Relaxed structures from a DFT study of one added water molecule (whole or as two hydroxyls) in amorphous In-Ga-Zn oxide (In:Ga:Zn = 3:1:2)

They can include metastable forms and reference structures, such as a clean host or a free molecule. Learned potentials proposed many of the starting structures, and made any amorphous part.

A periodic cell (Ga12H2In36O97Zn24), relaxed in r2SCAN:
171
Lattice="12.9333 0 0 0 12.9333 0 0 0 12.9333" pbc="T T T"
O 4.881 8.433 0.009
O 4.006 11.424 0.03
O 7.104 6.604 0.13
O 7.954 4.01 0.267
O 7.125 10.661 0.303
O 10.145 0.235 0.565
O 7.391 0.915 0.587
Zn 3.231 2.501 0.565
Ga 1.117 4.898 0.569
O 12.28 5.248 0.741
In 6.061 4.692 0.776
O 10.338 3.134 0.885
Ga 0.344 11.753 0.896
O 4.314 5.617 1.091
O 11.76 10.8 1.108
In 8.982 11.518 1.091
O 0.026 0.638 1.233
Zn 8.469 7.584 1.252
Zn 5.976 9.287 1.322
O 1.819 6.498 1.386
In 1.28 8.572 1.439
O 1.967 3.62 1.59
O 12.12 8.318 1.56
Zn 11.592 6.511 1.948
O 3.054 0.94 2.02
O 9.486 9.659 1.955
In 3.6 11.762 2.035
In 10.907 1.453 2.072
O 1.607 11.012 2.096
O 5.546 12.574 2.147
In 8.959 4.267 2.204
O 9.655 6.32 2.176
Ga 7.26 1.033 2.454
O 7.134 8.291 2.539
Ga 11.205 9.57 2.665
O 8.844 2.115 2.758
In 3.113 5.305 2.758
O 4.765 10.02 2.764
In 1.197 1.373 2.921
O 6.922 4.857 2.855
O 8.05 12.23 2.896
O 12.392 2.39 3.313
Zn 4.16 1.885 3.374
O 6.056 1.977 3.452
O 1.644 8.64 3.489
H 11.333 12.091 3.601
O 10.776 0.02 3.729
In 6.239 11.28 3.683
O 4.24 6.796 3.781
In 6.384 6.759 3.799
Zn 8.572 8.92 3.784
O 11.937 10.763 3.819
O 4.142 3.842 3.917
O 10.313 4.308 3.912
O 12.178 6.344 3.885
In 12.437 4.218 4.236
O 1.527 5.155 4.219
O 10.493 8.599 4.235
In 3.708 8.774 4.236
In 1.063 10.704 4.281
In 10.129 6.419 4.412
O 2.463 1.827 4.565
Zn 9.259 2.54 4.606
O 0.656 12.806 4.576
In 6.185 3.658 4.723
O 3.124 10.72 4.835
In 9.023 12.154 4.807
O 8.224 7.107 4.866
O 7.789 10.344 4.915
In 0.793 7.291 4.992
O 8.04 0.908 5.264
In 2.536 3.724 5.41
O 5.532 8.381 5.36
O 5.543 12.209 5.426
Zn 11.298 9.86 5.563
In 11.828 0.512 5.684
O 8.141 3.756 5.707
O 6.114 5.581 5.653
O 10.648 2.163 5.927
O 0.318 9.468 5.861
Zn 1.91 0.551 5.968
O 2.591 7.624 6.03
O 0.315 3.767 6.247
O 10.525 11.767 6.233
In 4.41 6.6 6.253
Ga 4.135 11.369 6.25
O 5.461 2.614 6.498
O 10.306 5.892 6.544
In 6.493 0.826 6.634
In 8.028 5.734 6.609
In 6.871 9.27 6.646
O 3.488 4.785 6.842
O 12.856 6.826 6.944
O 2.906 12.352 7.125
O 0.219 0.722 7.319
O 2.848 2.163 7.322
In 9.267 2.802 7.357
In 12.08 4.954 7.544
Zn 10.877 7.511 7.5
O 10.915 9.377 7.475
O 4.934 10.234 7.508
Zn 0.906 2.497 7.666
O 7.703 7.594 7.659
Zn 0.233 9.778 7.738
Ga 4.369 3.399 7.796
Zn 1.675 7.099 7.832
O 8.026 1.32 8.002
O 7.756 10.657 7.955
In 9.854 11.025 8.136
O 4.474 7.411 8.212
O 5.344 0.084 8.326
Ga 3.57 0.689 8.382
O 8.435 4.507 8.365
O 10.95 3.461 8.623
O 5.3 4.686 8.782
O 1.639 8.783 8.822
In 3.706 9.219 8.926
O 2.331 5.811 9.129
Zn 0.376 12.726 9.103
O 12.777 10.909 9.213
In 6.081 11.22 9.166
Ga 4.148 5.983 9.331
O 10.082 6.966 9.255
O 0.883 3.255 9.443
Ga 8.307 7.455 9.37
O 2.212 0.382 9.619
O 4.075 2.431 9.553
Zn 6.965 4.309 9.636
Zn 9.926 4.914 9.565
O 12.454 5.687 9.581
O 9.746 12.416 9.555
In 8.083 0.906 9.976
Zn 11.851 2.533 10.071
Ga 1.09 4.981 10.193
Zn 2.262 2.276 10.334
O 5.369 9.525 10.283
O 7.456 6.115 10.378
O 2.922 10.589 10.421
O 6.902 2.607 10.57
O 12.377 0.726 10.666
Zn 11.463 6.959 10.673
O 8.006 8.707 10.7
In 0.947 9.808 10.72
O 7.107 12.115 10.788
O 4.515 6.555 11.008
O 9.623 1.747 11.124
Ga 5.189 2.258 11.097
O 12.284 8.553 11.285
In 6.207 7.718 11.432
Zn 8.021 10.495 11.361
In 10.635 12.791 11.424
O 4.773 0.509 11.451
O 10.268 5.212 11.46
In 2.823 12.502 11.505
O 12.541 3.224 11.803
O 1.846 5.234 11.848
H 9.032 8.163 11.814
Zn 3.893 9.755 11.949
O 9.803 10.892 12.026
O 2.189 1.57 12.13
Zn 8.467 5.612 12.073
O 0.954 11.556 12.12
Zn 0.277 1.488 12.378
O 9.632 7.818 12.536
O 2.121 8.682 12.475
Ga 11.238 4.152 12.622
O 4.863 3.148 12.696
In 3.288 6.808 12.653
In 11.063 9.341 12.719
Zn 8.678 2.201 12.76
In 5.967 12.444 12.837

A periodic cell (Ga12H2In36O97Zn24), relaxed in HSE06:
171
Lattice="12.9333 0 0 0 12.9333 0 0 0 12.9333" pbc="T T T"
O 4.906 8.436 0.004
O 4.019 11.431 0.037
O 7.093 6.572 0.101
O 7.943 3.995 0.294
O 7.128 10.685 0.316
O 10.169 0.22 0.583
O 7.4 0.896 0.613
Zn 3.22 2.496 0.557
Ga 1.121 4.912 0.55
O 12.285 5.248 0.733
In 6.057 4.684 0.79
O 10.337 3.136 0.896
Ga 0.375 11.756 0.9
O 4.321 5.626 1.077
O 11.821 10.765 1.096
In 8.969 11.543 1.102
O 0.036 0.631 1.241
Zn 8.449 7.521 1.237
Zn 5.978 9.294 1.338
O 1.83 6.497 1.377
In 1.255 8.534 1.44
O 1.995 3.66 1.56
O 12.108 8.306 1.567
Zn 11.584 6.499 1.948
O 3.042 0.949 2.045
O 9.5 9.727 1.991
In 3.609 11.776 2.028
In 10.915 1.454 2.075
O 1.63 11.074 2.136
In 8.958 4.255 2.218
O 9.652 6.296 2.181
O 5.534 12.584 2.162
Ga 7.266 1.044 2.474
O 7.148 8.267 2.524
In 3.123 5.306 2.741
Ga 11.217 9.582 2.665
O 8.855 2.117 2.771
O 4.777 10.038 2.785
O 6.923 4.861 2.856
O 8.035 12.242 2.91
In 1.184 1.318 2.957
O 12.409 2.399 3.287
Zn 4.155 1.894 3.382
O 6.057 1.993 3.456
O 1.643 8.645 3.473
H 11.336 12.106 3.613
O 10.78 0.023 3.74
In 6.229 11.308 3.701
O 4.254 6.804 3.754
In 6.392 6.757 3.8
Zn 8.578 8.934 3.761
O 11.953 10.765 3.82
O 4.142 3.85 3.91
O 10.324 4.314 3.92
O 12.18 6.337 3.892
In 12.444 4.216 4.219
O 1.525 5.146 4.191
O 10.497 8.596 4.229
In 3.712 8.767 4.227
In 1.072 10.707 4.283
In 10.134 6.422 4.409
O 2.443 1.842 4.578
Zn 9.258 2.537 4.623
O 0.645 12.804 4.608
In 6.18 3.661 4.732
In 9.017 12.157 4.8
O 8.231 7.092 4.859
O 7.779 10.347 4.905
O 3.118 10.682 4.866
In 0.786 7.3 4.983
O 8.024 0.889 5.275
In 2.532 3.743 5.382
O 5.528 8.368 5.363
O 5.53 12.212 5.438
O 6.119 5.582 5.65
Zn 11.307 9.858 5.557
In 11.816 0.498 5.713
O 8.137 3.756 5.714
O 0.325 9.471 5.854
Zn 1.903 0.568 5.992
O 10.629 2.133 5.951
O 2.589 7.592 5.992
O 0.299 3.791 6.24
In 4.412 6.593 6.24
O 10.505 11.769 6.226
Ga 4.132 11.359 6.26
O 5.464 2.609 6.501
O 10.307 5.911 6.541
In 6.491 0.826 6.643
In 8.036 5.738 6.597
In 6.87 9.258 6.632
O 3.5 4.771 6.809
O 12.855 6.836 6.935
O 2.917 12.361 7.123
O 0.21 0.743 7.329
O 2.848 2.162 7.338
In 9.263 2.807 7.367
In 12.067 4.974 7.522
Zn 10.868 7.531 7.501
O 10.909 9.398 7.472
O 4.931 10.223 7.509
Zn 0.908 2.525 7.655
O 7.707 7.591 7.654
Zn 0.265 9.777 7.736
Ga 4.356 3.39 7.785
Zn 1.687 7.107 7.811
O 7.749 10.634 7.938
O 8.024 1.333 8.007
In 9.827 11.026 8.114
O 4.442 7.4 8.189
O 5.351 0.063 8.323
Ga 3.581 0.683 8.386
O 8.443 4.519 8.354
O 10.956 3.475 8.612
O 5.261 4.671 8.796
O 1.666 8.779 8.821
In 3.722 9.211 8.937
O 2.322 5.787 9.094
Zn 0.379 12.734 9.114
O 12.825 10.907 9.213
In 6.091 11.201 9.151
Ga 4.129 5.986 9.321
O 10.077 6.983 9.259
Ga 8.297 7.453 9.371
O 0.888 3.252 9.452
O 2.23 0.362 9.624
O 4.084 2.406 9.553
Zn 6.952 4.3 9.595
Zn 9.943 4.929 9.558
O 12.446 5.687 9.566
O 9.727 12.383 9.554
In 8.06 0.89 9.969
Zn 11.881 2.545 10.062
Ga 1.085 4.989 10.175
Zn 2.271 2.258 10.324
O 5.379 9.52 10.261
O 7.44 6.11 10.36
O 2.934 10.57 10.438
O 6.894 2.604 10.55
Zn 11.488 6.995 10.639
O 12.35 0.721 10.671
O 7.993 8.696 10.708
In 0.96 9.825 10.721
O 7.097 12.101 10.769
O 4.477 6.613 10.98
O 9.572 1.703 11.139
Ga 5.193 2.259 11.101
O 12.293 8.582 11.291
In 6.201 7.708 11.425
Zn 8.02 10.491 11.378
In 10.608 12.793 11.418
O 4.782 0.517 11.485
O 10.251 5.196 11.464
In 2.844 12.498 11.505
O 12.523 3.213 11.812
O 1.826 5.269 11.827
H 9.026 8.169 11.835
Zn 8.437 5.559 12.047
Zn 3.893 9.754 11.971
O 9.802 10.905 12.044
O 2.189 1.557 12.122
O 0.992 11.559 12.13
Zn 0.277 1.479 12.377
O 2.127 8.68 12.512
Ga 11.232 4.153 12.628
O 9.625 7.856 12.562
O 4.866 3.153 12.695
In 3.296 6.817 12.655
In 11.062 9.357 12.718
Zn 8.671 2.193 12.78
In 5.971 12.45 12.854

A periodic cell (Ga12In36O96Zn24), relaxed in r2SCAN:
168
Lattice="12.9333 0 0 0 12.9333 0 0 0 12.9333" pbc="T T T"
O 4.826 8.478 -0.001
O 7.106 6.66 0.236
O 8.019 4.078 0.287
O 7.097 10.601 0.298
O 7.678 0.7 0.6
Zn 3.313 2.535 0.571
Ga 1.113 4.922 0.556
In 6.111 4.751 0.784
O 12.26 5.158 0.801
O 10.348 3.001 0.918
O 10.723 12.644 0.87
O 4.305 5.603 1.028
In 8.907 11.567 1.046
O 0.192 0.603 1.226
Zn 8.591 7.684 1.206
Ga 12.69 11.734 1.225
Zn 5.965 9.251 1.333
O 1.801 6.542 1.361
O 12.131 8.412 1.441
In 1.3 8.7 1.375
O 2.011 3.646 1.551
O 9.649 9.629 1.598
Zn 11.537 6.58 1.792
O 1.636 10.959 1.885
O 3.122 0.986 2.028
In 3.586 11.805 1.951
O 5.588 12.595 2.07
In 10.88 1.388 2.186
In 8.986 4.254 2.219
O 9.653 6.351 2.26
Ga 7.264 0.999 2.458
O 7.212 8.35 2.563
In 3.133 5.333 2.723
Ga 11.12 9.427 2.662
O 4.759 10.061 2.736
O 8.785 2.132 2.77
O 12.167 10.884 2.828
In 1.246 1.393 2.897
O 6.936 4.872 2.863
O 8.045 12.178 2.916
O 12.452 2.413 3.279
Zn 4.174 1.907 3.418
O 6.067 1.977 3.442
O 1.627 8.649 3.452
O 4.265 6.843 3.714
In 6.219 11.3 3.68
O 12.146 6.423 3.817
In 6.406 6.77 3.775
O 10.66 0.214 3.894
O 4.148 3.872 3.923
O 10.356 4.269 3.9
Zn 8.463 8.884 3.974
In 1.034 10.718 4.087
In 12.477 4.247 4.168
O 1.536 5.193 4.192
In 3.698 8.802 4.204
O 10.437 8.811 4.246
In 10.143 6.346 4.429
O 0.659 12.768 4.474
O 2.459 1.849 4.59
Zn 9.308 2.469 4.631
In 6.22 3.67 4.713
O 3.085 10.734 4.797
In 9.053 12.168 4.803
O 8.273 7.099 4.885
In 0.809 7.267 4.931
O 7.749 10.381 4.981
O 8.053 0.909 5.325
O 5.541 8.41 5.346
In 2.557 3.764 5.425
O 5.503 12.289 5.377
In 11.812 0.524 5.608
O 6.124 5.615 5.627
O 8.168 3.766 5.687
O 0.182 9.642 5.715
Zn 11.188 9.863 5.686
Zn 1.858 0.505 5.891
O 10.694 2.224 6
O 2.585 7.672 5.983
O 0.356 3.799 6.22
Ga 4.117 11.402 6.183
O 10.55 11.688 6.237
In 4.435 6.669 6.255
O 5.51 2.661 6.521
In 8.022 5.718 6.637
O 10.321 5.881 6.562
In 6.516 0.848 6.668
In 6.822 9.29 6.72
O 3.522 4.856 6.839
O 12.865 6.839 6.894
O 2.897 12.389 7.077
O 0.254 0.735 7.237
O 2.901 2.274 7.339
In 9.264 2.772 7.376
In 12.08 4.919 7.534
O 4.91 10.294 7.472
Zn 0.928 2.509 7.638
Zn 10.918 7.45 7.634
O 10.912 9.321 7.558
O 7.653 7.567 7.666
Zn 0.196 9.854 7.656
Ga 4.433 3.488 7.806
Zn 1.661 7.15 7.796
O 7.756 10.7 7.975
O 8.053 1.285 8.086
O 4.434 7.522 8.209
In 9.874 11.011 8.18
O 5.328 0.135 8.303
Ga 3.583 0.758 8.265
O 8.427 4.474 8.37
O 10.977 3.388 8.67
O 1.591 8.883 8.731
O 5.37 4.799 8.764
In 3.599 9.351 8.883
Zn 0.453 12.737 9.039
O 2.328 5.899 9.121
O 12.703 10.97 9.154
In 6.08 11.295 9.171
Ga 4.157 6.064 9.304
O 9.998 6.899 9.291
O 0.917 3.298 9.422
Ga 8.242 7.425 9.401
O 2.272 0.493 9.547
O 12.4 5.711 9.54
O 4.173 2.558 9.597
Zn 9.931 4.841 9.559
O 9.94 12.413 9.579
Zn 6.995 4.326 9.7
In 8.285 0.829 10.05
Zn 11.963 2.481 10.094
Ga 1.057 5.058 10.149
Zn 2.345 2.387 10.306
O 5.049 9.832 10.294
O 7.478 6.088 10.479
O 7.631 8.773 10.481
O 2.53 10.762 10.589
O 12.552 0.669 10.704
O 7.088 2.615 10.661
In 0.706 9.774 10.723
O 7.184 12.085 10.781
Zn 11.239 6.799 10.867
O 4.509 6.573 11.004
Ga 5.325 2.32 11.09
O 12.167 8.426 11.139
O 4.955 0.552 11.388
O 9.756 1.48 11.375
Zn 7.982 10.382 11.367
In 3.037 12.641 11.37
O 10.29 4.986 11.453
In 6.199 7.659 11.533
In 10.907 12.546 11.483
O 12.628 3.165 11.841
O 1.809 5.26 11.817
Zn 3.766 9.798 11.934
O 9.71 10.864 12.014
O 2.31 1.576 12.093
Zn 8.627 5.821 12.15
Zn 0.392 1.461 12.423
O 2.078 8.67 12.387
O 9.801 7.494 12.516
O 12.507 10.908 12.5
In 3.246 6.825 12.625
In 10.938 9.243 12.592
Zn 8.626 2.296 12.705
O 4.993 3.116 12.74
Ga 11.272 4.007 12.664
In 6.039 12.415 12.802
O 4.016 11.504 12.883

A periodic cell (Ga12H2In36O97Zn24), relaxed in r2SCAN:
171
Lattice="12.9333 0 0 0 12.9333 0 0 0 12.9333" pbc="T T T"
O 7.132 6.741 0.191
O 8.032 4.177 0.289
O 7.084 10.632 0.379
Ga 1.099 4.989 0.501
O 7.652 0.771 0.679
Zn 3.312 2.529 0.664
In 6.116 4.835 0.785
O 10.293 3.023 0.961
O 12.238 5.123 1.047
O 4.314 5.682 1.039
O 10.726 12.665 0.98
Zn 11.163 6.766 1.2
In 8.903 11.564 1.209
O 0.235 0.565 1.27
O 1.795 6.587 1.33
Zn 8.472 7.778 1.279
Ga 12.67 11.724 1.258
O 12.07 8.519 1.367
In 1.252 8.695 1.408
Zn 5.914 9.277 1.361
O 1.998 3.741 1.519
O 1.62 10.964 1.925
O 9.449 9.655 1.98
In 3.565 11.822 1.998
O 3.094 1.006 2.109
O 5.564 12.61 2.13
In 10.845 1.423 2.245
In 8.917 4.298 2.26
O 9.557 6.392 2.254
Ga 7.251 1.062 2.529
O 7.096 8.373 2.616
In 3.146 5.337 2.715
Ga 11.116 9.403 2.706
O 4.727 10.08 2.766
O 8.764 2.189 2.857
O 6.879 4.888 2.878
O 12.144 10.888 2.869
In 1.202 1.323 3.008
O 8.022 12.27 3.016
O 12.47 2.501 3.154
In 12.478 4.532 3.31
Zn 4.149 1.901 3.521
O 1.616 8.662 3.477
O 6.046 1.951 3.572
O 12.148 6.593 3.704
In 6.206 11.303 3.719
O 10.393 4.334 3.815
O 4.244 6.826 3.769
In 6.406 6.794 3.828
Zn 8.519 8.961 3.893
O 10.657 0.338 4.021
O 4.099 3.872 3.953
O 1.471 5.199 4.101
In 1.027 10.736 4.117
In 3.682 8.797 4.223
O 10.509 8.801 4.335
In 10.192 6.425 4.377
O 0.607 12.783 4.566
O 2.448 1.818 4.677
Zn 9.426 2.579 4.676
In 6.202 3.682 4.77
O 3.089 10.741 4.81
O 8.298 7.148 4.874
In 0.8 7.228 4.907
In 9.051 12.217 4.882
O 7.759 10.397 4.991
In 2.432 3.791 5.417
O 5.519 8.41 5.369
O 5.503 12.279 5.436
O 8.146 0.969 5.518
O 8.189 3.8 5.698
O 6.149 5.631 5.656
Zn 11.231 9.935 5.709
In 11.789 0.582 5.767
O 0.23 9.729 5.784
Zn 1.84 0.483 5.98
O 2.565 7.634 5.998
O 10.747 2.35 6.118
In 4.411 6.621 6.248
Ga 4.116 11.365 6.215
O 10.54 11.728 6.325
O 0.541 3.679 6.411
O 10.331 5.876 6.52
O 5.542 2.651 6.558
In 8.072 5.751 6.623
In 6.502 0.834 6.725
In 6.85 9.267 6.697
O 3.541 4.784 6.818
O 12.87 6.775 6.845
O 2.853 12.285 7.132
In 12.027 4.764 7.348
O 0.258 0.671 7.381
In 9.204 2.763 7.423
O 2.986 2.169 7.461
Zn 11.008 7.431 7.522
O 10.971 9.319 7.53
O 4.928 10.271 7.504
O 7.738 7.598 7.684
Zn 0.264 9.822 7.7
Zn 1.033 2.44 7.785
Ga 4.441 3.444 7.838
Zn 1.64 7.076 7.783
O 7.735 10.697 7.975
O 7.939 1.377 8.213
O 4.497 7.479 8.198
In 9.801 10.988 8.24
Ga 3.562 0.622 8.314
O 5.316 0.082 8.374
O 8.493 4.539 8.397
O 10.966 3.365 8.746
O 5.439 4.784 8.726
O 1.633 8.806 8.779
In 3.66 9.279 8.889
O 2.398 5.854 9.087
In 6.104 11.246 9.216
Zn 0.409 12.708 9.183
Ga 4.223 6.025 9.3
O 10.136 7.019 9.318
O 12.785 10.846 9.32
O 12.474 5.625 9.385
Ga 8.335 7.452 9.411
O 2.278 0.453 9.636
O 0.966 3.215 9.568
Zn 10.012 4.88 9.582
O 9.962 12.47 9.611
O 4.216 2.675 9.74
Zn 7.044 4.334 9.707
H 10.674 8.876 9.681
H 11.558 10.231 9.758
In 8.289 0.837 10.121
Ga 1.117 5.013 10.077
O 10.642 9.775 10.061
Zn 12.005 2.508 10.155
O 5.169 9.676 10.308
Zn 2.44 2.363 10.406
O 7.563 6.114 10.473
O 7.794 8.78 10.563
O 2.692 10.733 10.551
Zn 11.543 6.703 10.732
O 12.532 0.685 10.794
O 7.13 2.671 10.785
In 0.924 9.639 10.814
O 7.19 12.071 10.823
O 4.545 6.555 11.005
Ga 5.355 2.377 11.196
O 12.465 8.203 11.36
In 3.086 12.639 11.43
O 4.99 0.594 11.468
O 9.731 1.511 11.466
O 10.418 5.105 11.514
In 6.214 7.723 11.467
Zn 8.011 10.407 11.467
In 10.852 12.61 11.586
O 1.733 5.394 11.776
Zn 3.875 9.824 11.948
O 12.66 3.2 11.957
O 2.335 1.55 12.182
Zn 8.674 5.899 12.161
O 9.68 10.928 12.246
In 11.019 9.309 12.399
Zn 0.419 1.469 12.501
O 2.151 8.752 12.451
O 12.519 10.934 12.492
In 3.269 6.872 12.62
Zn 8.534 2.361 12.72
Ga 11.263 3.994 12.741
O 9.902 7.563 12.735
O 5.008 3.137 12.863
O 4.855 8.472 12.928
O 4.035 11.51 12.931
In 6.057 12.453 12.887

A periodic cell (Ga12H2In36O97Zn24), relaxed in HSE06:
171
Lattice="12.9333 0 0 0 12.9333 0 0 0 12.9333" pbc="T T T"
O 4.885 8.484 0.007
O 4.065 11.528 0.024
O 7.155 6.723 0.2
O 8.022 4.157 0.302
O 7.087 10.641 0.376
Ga 1.131 5.036 0.522
O 7.636 0.761 0.698
Zn 3.303 2.525 0.654
In 6.121 4.823 0.797
O 10.293 3.029 0.958
O 12.264 5.119 1.043
O 4.34 5.702 1.032
O 10.686 12.693 0.996
O 0.272 0.513 1.246
Zn 11.194 6.773 1.2
In 8.888 11.543 1.2
Ga 12.447 11.791 1.225
Zn 8.507 7.759 1.286
O 1.831 6.616 1.352
O 12.112 8.513 1.369
Zn 5.933 9.277 1.396
O 2.039 3.781 1.502
In 1.289 8.736 1.46
O 9.493 9.656 1.946
O 1.764 10.869 2.036
In 3.608 11.81 2.021
O 3.093 0.995 2.118
O 9.59 6.368 2.246
O 5.581 12.601 2.166
In 10.798 1.453 2.276
In 8.912 4.293 2.262
Ga 7.241 1.039 2.549
O 7.14 8.354 2.628
In 3.178 5.336 2.707
Ga 11.145 9.395 2.697
O 4.777 10.072 2.824
O 12.185 10.876 2.824
O 8.757 2.18 2.853
O 6.888 4.897 2.877
In 1.194 1.263 3.004
O 8.032 12.243 3.008
O 12.488 2.482 3.085
In 12.467 4.492 3.294
Zn 4.136 1.914 3.517
O 6.038 1.985 3.538
O 1.589 8.616 3.549
O 12.154 6.525 3.731
O 10.386 4.303 3.802
O 4.259 6.832 3.761
In 6.42 6.796 3.837
In 6.223 11.307 3.763
Zn 8.557 8.942 3.922
O 10.674 0.31 4.004
O 4.101 3.882 3.958
O 1.479 5.156 4.072
In 1.054 10.734 4.112
In 3.689 8.782 4.242
O 10.552 8.801 4.318
In 10.204 6.386 4.374
O 0.614 12.779 4.564
O 2.421 1.833 4.666
Zn 9.367 2.538 4.698
In 6.196 3.678 4.773
In 0.841 7.111 4.89
O 8.325 7.112 4.872
O 3.087 10.676 4.881
In 9.065 12.206 4.867
O 7.771 10.384 4.998
O 8.073 0.919 5.438
In 2.433 3.786 5.409
O 5.53 8.385 5.392
O 5.483 12.273 5.454
O 6.159 5.621 5.645
O 8.175 3.785 5.717
In 11.781 0.541 5.771
Zn 11.23 9.915 5.774
O 0.215 9.933 5.857
Zn 1.836 0.497 5.984
O 2.568 7.573 6.004
O 10.699 2.268 6.114
In 4.427 6.597 6.25
Ga 4.113 11.354 6.245
O 10.522 11.759 6.329
O 0.542 3.749 6.427
O 10.339 5.847 6.516
O 5.532 2.642 6.55
In 8.077 5.742 6.617
In 6.5 0.838 6.718
In 6.861 9.253 6.707
O 3.55 4.765 6.805
O 12.853 6.842 6.841
O 2.836 12.278 7.142
O 0.256 0.699 7.369
In 9.234 2.79 7.442
In 12.058 4.839 7.381
O 10.5 9.258 7.405
O 2.969 2.161 7.452
Zn 10.947 7.453 7.496
O 4.924 10.258 7.517
O 7.686 7.559 7.695
Zn 0.62 10.039 7.668
Zn 1.02 2.474 7.772
Ga 4.431 3.425 7.831
Zn 1.634 7.108 7.786
O 7.661 10.718 7.971
O 7.963 1.381 8.173
O 4.535 7.439 8.188
In 9.713 11.006 8.202
Ga 3.546 0.626 8.321
O 5.3 0.09 8.354
O 8.491 4.542 8.396
O 10.984 3.407 8.729
O 5.401 4.749 8.762
O 1.737 8.844 8.78
In 3.75 9.216 8.911
O 2.396 5.87 9.083
In 6.072 11.275 9.213
Zn 0.412 12.737 9.182
Ga 4.217 6.016 9.309
O 10.118 7.01 9.322
O 12.857 10.851 9.271
O 12.491 5.659 9.398
Ga 8.317 7.446 9.408
O 0.973 3.242 9.568
Zn 10.011 4.904 9.58
H 10.664 8.917 9.604
O 9.905 12.47 9.572
O 2.283 0.445 9.65
O 4.205 2.63 9.724
Zn 7.039 4.335 9.697
H 11.581 10.224 9.678
O 10.679 9.809 9.986
In 8.243 0.846 10.094
Zn 12.015 2.535 10.146
Ga 1.127 5.036 10.089
O 5.162 9.728 10.326
Zn 2.428 2.35 10.399
O 7.561 6.106 10.482
O 7.774 8.767 10.57
O 2.668 10.765 10.634
Zn 11.527 6.734 10.732
O 12.488 0.683 10.773
O 7.105 2.659 10.755
In 0.94 9.654 10.821
O 7.171 12.083 10.808
O 4.521 6.63 10.989
Ga 5.341 2.373 11.189
O 12.462 8.25 11.322
O 4.987 0.598 11.498
O 9.675 1.472 11.456
O 10.427 5.101 11.521
In 6.231 7.701 11.504
Zn 7.989 10.417 11.452
In 3.09 12.648 11.462
In 10.8 12.601 11.506
O 1.728 5.427 11.784
O 12.635 3.174 11.948
Zn 3.875 9.839 11.983
O 2.32 1.545 12.179
Zn 8.681 5.877 12.163
O 9.674 10.932 12.227
In 11.026 9.317 12.393
Zn 0.401 1.447 12.489
O 2.153 8.753 12.482
O 12.459 10.956 12.491
In 3.284 6.902 12.639
Zn 8.532 2.337 12.74
O 9.941 7.566 12.726
O 4.996 3.16 12.839
Ga 11.277 3.999 12.75
In 6.058 12.458 12.903
